Relaxed crystal structures

Ba2ZrO3 (Immm), relaxed in r2SCAN:
{"group": "Immm", "cell": {"a": 3.949, "b": 4.24, "c": 13.744}, "sites": [["Ba", "4i", 0, 0, 0.3508], ["Zr", "2a", 0, 0, 0], ["O", "2d", 0.5, 0, 0.5], ["O", "4i", 0, 0, 0.1518]]}

LaZrO3 (Pnma), relaxed in r2SCAN:
{"group": "Pbnm", "cell": {"a": 5.906, "b": 5.821, "c": 8.201}, "sites": [["La", "4c", 0.9922, 0.0708, 0.25], ["Zr", "4b", 0.5, 0, 0], ["O", "4c", 0.1032, 0.489, 0.25], ["O", "8d", 0.6961, 0.3051, 0.0533]]}

Ba3LaHf2Zr2O12 (R-3), relaxed in r2SCAN:
{"group": "R-3", "cell": {"a": 11.815, "c": 14.407}, "sites": [["Zr", "3a", 0, 0, 0], ["Zr", "9e", 0.5, 0, 0], ["Hf", "3b", 0, 0, 0.5], ["Hf", "9d", 0.5, 0, 0.5], ["La", "6c", 0, 0, 0.2524], ["Ba", "18f", 0.5018, 0.0008, 0.2499], ["O", "18f", 0.7329, 0.0004, 0.2491], ["O", "18f", 0.2229, 0.0014, 0.2499], ["O", "18f", 0.7324, 0.4987, 0.2471], ["O", "18f", 0.2344, 0.504, 0.2529]]}

Sr2ZrTaO6 (P21/c), relaxed in r2SCAN:
{"group": "P2_1/n", "cell": {"a": 5.737, "b": 5.747, "c": 8.177, "beta": 90.01}, "sites": [["Sr", "4e", 0.9992, 0.0219, 0.2499], ["Zr", "2b", 0.5, 0, 0], ["Ta", "2c", 0, 0.5, 0], ["O", "4e", 0.0472, 0.4911, 0.2443], ["O", "4e", 0.7196, 0.292, 0.0237], ["O", "4e", 0.7073, 0.2805, 0.4758]]}

Ra2ZrTaO6 (Fm-3m), relaxed in r2SCAN:
{"group": "Fm-3m", "cell": {"a": 8.382}, "sites": [["Ra", "8c", 0.25, 0.25, 0.25], ["Zr", "4a", 0, 0, 0], ["Ta", "4b", 0.5, 0.5, 0.5], ["O", "24e", 0.2566, 0, 0]]}

Ra3AcHf2Zr2O12 (Pn-3m), relaxed in r2SCAN:
{"group": "Pn-3m", "origin": 2, "cell": {"a": 8.434}, "sites": [["Ac", "2a", 0.25, 0.25, 0.25], ["Ra", "6d", 0.25, 0.75, 0.75], ["Zr", "4b", 0, 0, 0], ["Hf", "4c", 0.5, 0.5, 0.5], ["O", "24k", 0.0057, 0.0057, 0.2515]]}

Ra4HfZr2TaO12 (P4/mmm), relaxed in r2SCAN:
{"group": "P4/mmm", "cell": {"a": 5.957, "c": 8.423}, "sites": [["Ta", "1a", 0, 0, 0], ["Hf", "1d", 0.5, 0.5, 0.5], ["Zr", "1c", 0.5, 0.5, 0], ["Zr", "1b", 0, 0, 0.5], ["Ra", "4i", 0, 0.5, 0.2496], ["O", "4j", 0.2426, 0.2426, 0], ["O", "4k", 0.2505, 0.2505, 0.5], ["O", "2g", 0, 0, 0.2418], ["O", "2h", 0.5, 0.5, 0.2501]]}

Ra2ZrTaO6 (P63/mmc), relaxed in r2SCAN:
{"group": "P6_3/mmc", "cell": {"a": 6.041, "c": 19.174}, "sites": [["Ra", "2a", 0, 0, 0], ["Ra", "4f", "1/3", "2/3", 0.1351], ["Ra", "2d", "1/3", "2/3", 0.75], ["Zr", "4f", "1/3", "2/3", 0.5611], ["Ta", "4e", 0, 0, 0.1835], ["O", "6g", 0.5, 0, 0], ["O", "12k", 0.8348, 0.6696, 0.126], ["O", "6h", 0.157, 0.314, 0.25]]}

Ra2ZrTaO6 (R-3m), relaxed in r2SCAN:
{"group": "R-3m", "cell": {"a": 5.926, "c": 29.023}, "sites": [["Ra", "3a", 0, 0, 0], ["Ra", "3b", 0, 0, 0.5], ["Ra", "6c", 0, 0, 0.2498], ["Zr", "6c", 0, 0, 0.1241], ["Ta", "6c", 0, 0, 0.3738], ["O", "9e", 0.5, 0, 0], ["O", "9d", 0.5, 0, 0.5], ["O", "18h", 0.4952, 0.5048, 0.2524]]}
